Relaxed structures: C2/m Nb6C5(11-1) on P212121 BaGeO3(001)

3 cells of Nb6C5(11-1) on 4 of BaGeO3(001), with [1-10] along [010]; the film is strained by +4.2% and +1.5% in the plane and −1.5% along its normal. The learned potential PET-MAD placed the film on the substrate, for up to three pairs of terminations. DFT then relaxed up to 6 Å on each side of the interface, with the rest of the substrate held and the rest of the film rigid, and the same atoms of each slab alone.

The interface (24 Ba, 45 C, 24 Ge, 54 Nb and 72 O atoms), relaxed in r2SCAN+rVV10:
219
Lattice="0 5.7 0 -18.3749 0 0 0 0 44.8" pbc="T T F"
O -17.296 5.239 7.28
O -12.703 5.239 7.28
O -8.109 5.239 7.28
O -3.515 5.239 7.28
Ba -15.072 1.008 7.683
Ba -10.478 1.008 7.683
Ba -5.884 1.008 7.683
Ba -1.291 1.008 7.683
O -17.3 2.298 8.211
O -12.706 2.298 8.211
O -8.113 2.298 8.211
O -3.519 2.298 8.211
Ge -17.59 3.985 8.395
Ge -12.997 3.985 8.395
Ge -8.403 3.985 8.395
Ge -3.809 3.985 8.395
O -14.794 4.011 8.734
O -10.2 4.011 8.734
O -5.606 4.011 8.734
O -1.013 4.011 8.734
O -17.093 4.425 10.095
O -12.5 4.425 10.095
O -7.906 4.425 10.095
O -3.312 4.425 10.095
O -15.021 0.567 10.447
O -10.428 0.567 10.447
O -5.834 0.567 10.447
O -1.24 0.567 10.447
Ge -15.316 4.561 10.363
Ge -10.722 4.561 10.363
Ge -6.128 4.561 10.363
Ge -1.535 4.561 10.363
Ba -17.378 1.796 11.168
Ba -12.784 1.796 11.168
Ba -8.19 1.796 11.168
Ba -3.597 1.796 11.168
O -14.97 3.496 11.667
O -10.376 3.496 11.667
O -5.782 3.496 11.667
O -1.189 3.496 11.667
O -17.205 0.644 13.541
O -12.611 0.644 13.541
O -8.018 0.644 13.541
O -3.424 0.644 13.541
Ba -14.821 4.665 14.018
Ba -10.227 4.665 14.018
Ba -5.633 4.665 14.018
Ba -1.04 4.665 14.018
O -17.179 3.449 14.672
O -12.585 3.449 14.672
O -7.992 3.449 14.672
O -3.398 3.449 14.672
Ge -16.887 1.754 14.821
Ge -12.293 1.754 14.821
Ge -7.7 1.754 14.821
Ge -3.106 1.754 14.821
O -15.103 1.648 15.138
O -10.509 1.648 15.138
O -5.915 1.648 15.138
O -1.322 1.648 15.138
O -17.4 1.202 16.463
O -12.806 1.202 16.463
O -8.212 1.202 16.463
O -3.618 1.202 16.463
Ge -14.59 1.097 16.78
Ge -9.997 1.097 16.78
Ge -5.403 1.097 16.78
Ge -0.809 1.097 16.78
O -14.882 5.101 16.929
O -10.289 5.101 16.929
O -5.695 5.101 16.929
O -1.101 5.101 16.929
Ba -17.118 3.885 17.584
Ba -12.524 3.885 17.584
Ba -7.93 3.885 17.584
Ba -3.337 3.885 17.584
O -14.908 2.206 18.06
O -10.315 2.206 18.06
O -5.721 2.206 18.06
O -1.127 2.206 18.06
O -12.772 4.938 19.93
O -17.156 4.941 20.048
O -7.993 4.927 20.028
O -3.612 5.037 19.989
Ba -15.078 0.943 20.411
Ba -10.403 0.884 20.366
Ba -5.86 1.009 20.43
Ba -1.396 1.045 20.363
O -12.621 2.09 20.951
O -8.082 2.103 21.022
O -17.558 2.221 21.135
O -3.477 2.314 21.133
Ge -13.022 3.751 21.149
Ge -8.358 3.777 21.256
Ge -3.841 3.983 21.334
Ge -17.593 3.936 21.382
O -10.153 3.794 21.495
O -14.778 3.67 21.553
O -5.586 3.913 21.815
O -0.827 4.647 21.806
O -12.474 4.353 22.755
O -3.296 4.665 22.908
O -7.944 4.253 22.966
O -14.954 0.304 23.105
O -16.942 4.144 23.066
Ge -10.712 4.373 23.091
O -10.326 0.347 23.151
O -6.002 0.698 23.167
Ge -15.15 4.294 23.217
Ge -6.228 4.697 23.296
Ge -1.579 4.379 23.427
Ba -12.667 1.325 23.791
Ba -17.411 1.406 23.794
O -1.357 2.725 23.752
Ba -3.84 1.954 24.08
Ba -8.344 1.624 24.155
O -1.277 0.06 24.428
O -14.566 3.136 24.362
O -10.542 3.218 24.367
O -5.93 4.017 24.884
Nb -14.103 2.751 26.426
Nb -1.602 0.57 26.46
Nb -10.879 3.572 26.491
Nb -7.714 4.448 26.553
Nb -4.837 5.313 26.584
Nb -17.011 1.671 26.777
C -6.687 0.574 26.92
C -3.588 1.353 26.937
C -12.786 4.39 26.904
C -9.688 5.264 26.929
C -0.585 2.41 26.971
C -15.903 3.498 27.043
Nb -11.693 0.579 27.602
Nb -5.55 2.299 27.739
Nb -17.805 4.341 27.71
Nb -8.588 1.342 27.786
Nb -2.468 3.189 27.753
Nb -14.7 5.242 27.796
C -13.628 1.52 28.298
C -10.561 2.429 28.27
C -7.515 3.363 28.338
C -4.431 4.276 28.305
C -1.404 5.245 28.33
C -16.665 0.499 28.402
Nb -3.263 0.388 28.981
Nb -15.498 2.365 29.046
Nb -12.525 3.234 28.999
Nb -9.41 4.207 28.988
Nb -6.401 5.152 29.035
Nb -0.288 1.32 29.063
C -8.342 0.495 29.675
C -2.221 2.384 29.662
C -14.439 4.34 29.676
Nb -10.281 1.566 30.33
Nb -4.149 3.458 30.34
Nb -13.393 0.573 30.404
Nb -7.281 2.471 30.405
Nb -1.157 4.353 30.397
Nb -16.391 5.363 30.372
C -18.367 0.469 31.041
C -15.26 1.424 31.04
C -12.231 2.388 31.01
C -9.162 3.319 31.015
C -6.112 4.272 31.024
C -3.03 5.215 31.023
Nb -1.946 1.488 31.553
Nb -14.196 3.388 31.553
Nb -8.071 5.288 31.553
Nb -4.968 0.395 31.773
Nb -17.218 2.295 31.773
Nb -11.093 4.195 31.773
C -10.004 0.462 32.314
C -6.922 1.409 32.309
C -3.879 2.362 32.314
C -0.797 3.309 32.309
C -16.129 4.262 32.314
C -13.047 5.209 32.309
Nb -11.871 1.325 32.934
Nb -5.746 3.225 32.934
Nb -17.996 5.125 32.934
Nb -15.032 0.315 32.992
Nb -8.907 2.215 32.992
Nb -2.782 4.115 32.992
C -16.954 1.386 33.664
C -10.829 3.286 33.664
C -4.704 5.186 33.664
Nb -6.631 0.561 34.263
Nb -3.67 1.46 34.341
Nb -0.507 2.461 34.263
Nb -15.92 3.36 34.341
Nb -12.757 4.361 34.263
Nb -9.795 5.26 34.341
C -11.667 0.421 35.022
C -8.605 1.367 35.017
C -5.542 2.321 35.022
C -2.48 3.267 35.017
C -17.792 4.221 35.022
C -14.73 5.167 35.017
Nb -16.707 0.562 35.532
Nb -10.582 2.462 35.532
Nb -4.457 4.362 35.532
Nb -13.614 1.255 35.907
Nb -7.489 3.155 35.907
Nb -1.364 5.055 35.907
C -0.238 1.33 36.323
C -12.488 3.23 36.323
C -6.363 5.13 36.323
C -3.328 0.402 36.378
C -15.578 2.302 36.378
C -9.453 4.202 36.378
Nb -8.204 0.304 36.776
Nb -5.349 1.221 36.834
Nb -2.079 2.204 36.776
Nb -17.599 3.121 36.834
Nb -14.329 4.104 36.776
Nb -11.474 5.021 36.834
C -13.288 0.105 37.524
C -7.163 2.005 37.524
C -1.038 3.905 37.524

The strained slab of C2/m Nb6C5(11-1) alone (45 C and 54 Nb atoms), relaxed in r2SCAN+rVV10:
99
Lattice="0 5.7 0 -18.3749 0 0 0 0 24" pbc="T T F"
Nb -1.704 0.685 6.535
Nb -13.954 2.585 6.535
Nb -7.829 4.485 6.535
Nb -17.042 1.653 6.582
Nb -10.917 3.553 6.582
Nb -4.792 5.453 6.582
C -6.697 0.576 6.891
C -3.625 1.512 6.925
C -0.572 2.476 6.891
C -15.875 3.412 6.925
C -12.822 4.376 6.891
C -9.75 5.312 6.925
Nb -11.698 0.531 7.619
Nb -5.573 2.431 7.619
Nb -17.823 4.331 7.619
Nb -8.605 1.382 7.743
Nb -2.48 3.282 7.743
Nb -14.73 5.182 7.743
C -16.696 0.529 8.28
C -13.664 1.48 8.309
C -10.571 2.429 8.281
C -7.54 3.38 8.309
C -4.446 4.329 8.28
C -1.415 5.28 8.309
Nb -3.298 0.443 8.983
Nb -0.297 1.352 8.999
Nb -15.548 2.343 8.983
Nb -12.547 3.252 8.999
Nb -9.423 4.243 8.983
Nb -6.422 5.152 8.999
C -8.358 0.531 9.635
C -2.233 2.431 9.635
C -14.483 4.331 9.635
Nb -10.297 1.59 10.301
Nb -4.172 3.49 10.301
Nb -16.422 5.39 10.301
Nb -13.426 0.59 10.357
Nb -7.301 2.49 10.357
Nb -1.176 4.389 10.357
C -0.01 0.498 10.991
C -15.298 1.442 10.991
C -12.26 2.398 10.991
C -9.173 3.342 10.991
C -6.135 4.298 10.991
C -3.048 5.243 10.991
Nb -1.97 1.513 11.518
Nb -14.22 3.413 11.518
Nb -8.095 5.313 11.518
Nb -4.992 0.42 11.737
Nb -17.242 2.32 11.737
Nb -11.118 4.22 11.737
C -10.028 0.487 12.278
C -6.946 1.434 12.273
C -3.903 2.387 12.278
C -0.821 3.334 12.273
C -16.153 4.287 12.278
C -13.071 5.234 12.273
Nb -11.895 1.35 12.898
Nb -5.77 3.25 12.898
Nb -18.02 5.15 12.898
Nb -15.056 0.34 12.956
Nb -8.931 2.24 12.956
Nb -2.806 4.14 12.956
C -16.978 1.412 13.628
C -10.853 3.312 13.628
C -4.728 5.212 13.628
Nb -6.656 0.587 14.228
Nb -0.531 2.486 14.228
Nb -12.781 4.386 14.228
Nb -3.694 1.486 14.306
Nb -15.944 3.386 14.306
Nb -9.819 5.286 14.306
C -11.692 0.447 14.987
C -8.63 1.392 14.981
C -5.567 2.347 14.987
C -2.505 3.292 14.981
C -17.817 4.247 14.987
C -14.755 5.192 14.981
Nb -16.731 0.588 15.496
Nb -10.606 2.487 15.496
Nb -4.481 4.388 15.496
Nb -13.638 1.281 15.872
Nb -7.513 3.181 15.872
Nb -1.388 5.081 15.872
C -3.353 0.427 16.343
C -0.263 1.355 16.288
C -15.603 2.328 16.343
C -12.513 3.255 16.288
C -9.478 4.228 16.343
C -6.388 5.155 16.288
Nb -8.228 0.33 16.741
Nb -2.103 2.23 16.741
Nb -14.353 4.13 16.741
Nb -5.373 1.247 16.798
Nb -17.623 3.147 16.798
Nb -11.498 5.047 16.798
C -13.312 0.13 17.489
C -7.187 2.03 17.489
C -1.062 3.93 17.489

The interface (24 Ba, 45 C, 24 Ge, 54 Nb and 72 O atoms), relaxed in r2SCAN+rVV10:
219
Lattice="0 5.7 0 -18.3749 0 0 0 0 43.2" pbc="T T F"
O -17.296 5.239 6.77
O -12.703 5.239 6.77
O -8.109 5.239 6.77
O -3.515 5.239 6.77
Ba -15.072 1.008 7.173
Ba -10.478 1.008 7.173
Ba -5.884 1.008 7.173
Ba -1.291 1.008 7.173
O -17.3 2.298 7.701
O -12.706 2.298 7.701
O -8.113 2.298 7.701
O -3.519 2.298 7.701
Ge -17.59 3.985 7.884
Ge -12.997 3.985 7.884
Ge -8.403 3.985 7.884
Ge -3.809 3.985 7.884
O -14.794 4.011 8.223
O -10.2 4.011 8.223
O -5.606 4.011 8.223
O -1.013 4.011 8.223
O -17.093 4.425 9.585
O -12.5 4.425 9.585
O -7.906 4.425 9.585
O -3.312 4.425 9.585
O -15.021 0.567 9.937
O -10.428 0.567 9.937
O -5.834 0.567 9.937
O -1.24 0.567 9.937
Ge -15.316 4.561 9.853
Ge -10.722 4.561 9.853
Ge -6.128 4.561 9.853
Ge -1.535 4.561 9.853
Ba -17.378 1.796 10.657
Ba -12.784 1.796 10.657
Ba -8.19 1.796 10.657
Ba -3.597 1.796 10.657
O -14.97 3.496 11.157
O -10.376 3.496 11.157
O -5.782 3.496 11.157
O -1.189 3.496 11.157
O -17.205 0.644 13.031
O -12.611 0.644 13.031
O -8.018 0.644 13.031
O -3.424 0.644 13.031
Ba -14.821 4.665 13.508
Ba -10.227 4.665 13.508
Ba -5.633 4.665 13.508
Ba -1.04 4.665 13.508
O -17.179 3.449 14.162
O -12.585 3.449 14.162
O -7.992 3.449 14.162
O -3.398 3.449 14.162
Ge -16.887 1.754 14.311
Ge -12.293 1.754 14.311
Ge -7.7 1.754 14.311
Ge -3.106 1.754 14.311
O -15.103 1.648 14.628
O -10.509 1.648 14.628
O -5.915 1.648 14.628
O -1.322 1.648 14.628
O -17.4 1.202 15.953
O -12.806 1.202 15.953
O -8.212 1.202 15.953
O -3.618 1.202 15.953
Ge -14.59 1.097 16.27
Ge -9.997 1.097 16.27
Ge -5.403 1.097 16.27
Ge -0.809 1.097 16.27
O -14.882 5.101 16.419
O -10.289 5.101 16.419
O -5.695 5.101 16.419
O -1.101 5.101 16.419
Ba -17.118 3.885 17.073
Ba -12.524 3.885 17.073
Ba -7.93 3.885 17.073
Ba -3.337 3.885 17.073
O -14.908 2.206 17.55
O -10.315 2.206 17.55
O -5.721 2.206 17.55
O -1.127 2.206 17.55
O -12.653 4.99 19.375
O -8.104 5.065 19.453
O -17.585 4.712 19.632
O -3.052 4.864 19.63
Ba -10.432 1.002 19.847
Ba -14.91 0.93 19.915
Ba -1.178 0.924 19.871
Ba -6.026 1.083 19.858
O -3.71 2.186 20.445
O -12.63 2.191 20.48
O -8.078 2.328 20.507
O -17.148 1.921 20.581
Ge -12.966 3.863 20.638
Ge -8.39 3.995 20.774
Ge -17.584 3.559 20.908
Ge -3.676 3.856 20.873
O -14.748 3.87 20.96
O -10.149 3.923 21.13
O -5.237 4.697 21.271
O -0.859 3.203 21.592
O -12.532 4.563 22.22
O -7.779 4.64 22.353
O -10.402 0.625 22.478
O -16.911 4.108 22.48
O -3.182 3.885 22.626
Ge -15.141 4.396 22.64
Ge -10.791 4.657 22.637
O -14.939 0.403 22.699
Ge -6.054 4.257 22.842
Ba -3.704 1.127 22.928
O -5.989 2.551 22.876
Ge -1.448 3.967 23.112
O -1.176 5.665 23.06
Ba -17.312 1.103 23.447
Ba -8.475 1.91 23.545
Ba -12.635 1.592 23.605
O -14.523 3.341 23.873
O -10.71 3.584 23.982
O -5.666 5.518 23.973
O -1.121 2.85 24.457
C -10.342 0.454 25.433
C -4.295 2.354 25.414
C -16.698 4.402 25.44
Nb -14.828 3.527 25.927
Nb -5.379 0.587 26.06
Nb -2.42 1.694 26.083
Nb -11.394 4.359 26.079
Nb -17.76 2.703 26.203
Nb -8.576 5.35 26.222
C -12.753 2.642 26.511
C -0.492 0.786 26.606
C -15.847 1.815 26.585
C -6.602 4.498 26.637
C -3.518 5.552 26.63
C -9.618 3.54 26.675
Nb -4.652 3.459 27.045
Nb -10.764 1.552 27.077
Nb -16.908 5.491 27.092
Nb -13.883 0.938 27.379
Nb -7.702 2.754 27.438
Nb -1.628 4.768 27.439
C -5.748 1.702 27.92
C -2.704 2.707 27.938
C -14.961 4.609 27.904
C -11.905 5.507 27.897
C -8.815 0.765 27.99
C -18.023 3.689 27.972
Nb -13.095 3.75 28.532
Nb -0.82 1.861 28.636
Nb -6.908 5.617 28.635
Nb -3.798 0.95 28.659
Nb -16.038 2.877 28.658
Nb -9.926 4.7 28.676
C -14.118 1.768 29.257
C -7.985 3.639 29.302
C -1.872 5.582 29.293
Nb -12.196 0.663 29.954
Nb -9.04 1.667 30.028
Nb -6.06 2.566 29.984
Nb -2.921 3.591 30.025
Nb -18.313 4.494 29.985
Nb -15.165 5.504 30.022
C -13.305 4.641 30.614
C -7.179 0.838 30.651
C -4.088 1.797 30.656
C -1.06 2.757 30.654
C -16.338 3.707 30.655
C -10.228 5.59 30.658
Nb -2.14 0.784 31.174
Nb -14.39 2.684 31.174
Nb -8.265 4.584 31.174
Nb -17.493 1.877 31.393
Nb -11.368 3.777 31.393
Nb -5.243 5.677 31.393
C -15.529 0.854 31.919
C -12.445 1.791 31.922
C -9.404 2.754 31.919
C -6.32 3.691 31.922
C -3.279 4.654 31.919
C -0.196 5.591 31.922
Nb -13.559 0.031 32.623
Nb -10.568 0.936 32.566
Nb -7.434 1.931 32.623
Nb -4.443 2.836 32.566
Nb -1.31 3.831 32.623
Nb -16.693 4.736 32.566
C -5.5 0.872 33.28
C -17.75 2.772 33.28
C -11.625 4.672 33.28
Nb -0.419 0.798 33.922
Nb -15.818 1.699 33.901
Nb -12.669 2.698 33.922
Nb -9.693 3.599 33.901
Nb -6.544 4.598 33.922
Nb -3.568 5.499 33.901
C -13.849 0.889 34.637
C -10.793 1.839 34.636
C -7.724 2.788 34.637
C -4.668 3.739 34.636
C -1.599 4.689 34.637
C -16.918 5.639 34.636
Nb -5.745 1.723 35.159
Nb -17.995 3.623 35.159
Nb -11.87 5.523 35.159
Nb -8.843 0.876 35.285
Nb -2.718 2.776 35.285
Nb -14.968 4.676 35.285
C -3.836 0.948 35.977
C -0.769 1.885 35.971
C -16.086 2.848 35.977
C -13.019 3.785 35.971
C -9.961 4.748 35.977
C -6.894 5.685 35.971
Nb -1.932 0.124 36.341
Nb -14.182 2.024 36.341
Nb -8.057 3.924 36.341
Nb -17.211 1.064 36.403
Nb -11.086 2.964 36.403
Nb -4.961 4.864 36.403

The strained slab of C2/m Nb6C5(11-1) alone (45 C and 54 Nb atoms), relaxed in r2SCAN+rVV10:
99
Lattice="0 5.7 0 -18.3749 0 0 0 0 24" pbc="T T F"
C -10.389 0.404 6.507
C -4.264 2.304 6.507
C -16.514 4.204 6.507
Nb -2.457 1.561 7.2
Nb -14.707 3.461 7.2
Nb -8.582 5.361 7.2
Nb -5.342 0.64 7.27
Nb -17.592 2.54 7.27
Nb -11.467 4.44 7.27
C -0.452 0.724 7.644
C -12.702 2.624 7.644
C -6.577 4.524 7.644
C -15.746 1.693 7.739
C -9.621 3.593 7.739
C -3.496 5.493 7.739
Nb -10.744 1.571 8.118
Nb -4.619 3.471 8.118
Nb -16.869 5.371 8.118
Nb -13.815 0.884 8.497
Nb -7.69 2.784 8.497
Nb -1.565 4.684 8.497
C -8.785 0.76 9.022
C -5.724 1.707 9.023
C -2.66 2.66 9.022
C -17.974 3.607 9.023
C -14.91 4.561 9.022
C -11.849 5.507 9.023
Nb -0.77 1.798 9.708
Nb -13.02 3.698 9.708
Nb -6.895 5.598 9.708
Nb -3.747 0.906 9.763
Nb -15.997 2.806 9.763
Nb -9.872 4.706 9.763
C -14.074 1.723 10.367
C -7.949 3.623 10.367
C -1.824 5.523 10.367
Nb -12.143 0.64 11.055
Nb -9.001 1.655 11.109
Nb -6.019 2.541 11.055
Nb -2.876 3.555 11.109
Nb -18.268 4.441 11.055
Nb -15.126 5.455 11.109
C -7.14 0.815 11.727
C -4.05 1.768 11.747
C -1.015 2.715 11.727
C -16.3 3.667 11.747
C -13.265 4.615 11.727
C -10.175 5.567 11.747
Nb -2.099 0.75 12.26
Nb -14.349 2.65 12.26
Nb -8.224 4.55 12.26
Nb -17.452 1.843 12.48
Nb -11.327 3.743 12.48
Nb -5.202 5.643 12.48
C -15.488 0.82 13.005
C -12.404 1.757 13.009
C -9.363 2.72 13.005
C -6.279 3.657 13.009
C -3.238 4.62 13.005
C -0.154 5.557 13.009
Nb -10.527 0.901 13.653
Nb -7.393 1.897 13.709
Nb -4.402 2.801 13.653
Nb -1.268 3.797 13.709
Nb -16.652 4.701 13.653
Nb -13.518 5.697 13.709
C -5.458 0.838 14.367
C -17.708 2.738 14.367
C -11.583 4.638 14.367
Nb -0.378 0.764 15.008
Nb -15.776 1.665 14.987
Nb -12.628 2.664 15.008
Nb -9.651 3.565 14.987
Nb -6.503 4.564 15.008
Nb -3.526 5.465 14.987
C -13.808 0.854 15.724
C -10.751 1.805 15.723
C -7.683 2.754 15.724
C -4.626 3.705 15.723
C -1.558 4.654 15.724
C -16.876 5.605 15.723
Nb -5.704 1.689 16.246
Nb -17.954 3.589 16.246
Nb -11.829 5.489 16.246
Nb -8.802 0.842 16.371
Nb -2.677 2.742 16.371
Nb -14.927 4.642 16.371
C -3.795 0.914 17.063
C -0.728 1.85 17.058
C -16.045 2.814 17.063
C -12.978 3.75 17.058
C -9.92 4.714 17.063
C -6.853 5.65 17.058
Nb -1.891 0.09 17.427
Nb -14.141 1.99 17.427
Nb -8.016 3.89 17.427
Nb -17.169 1.03 17.49
Nb -11.044 2.93 17.49
Nb -4.919 4.83 17.49
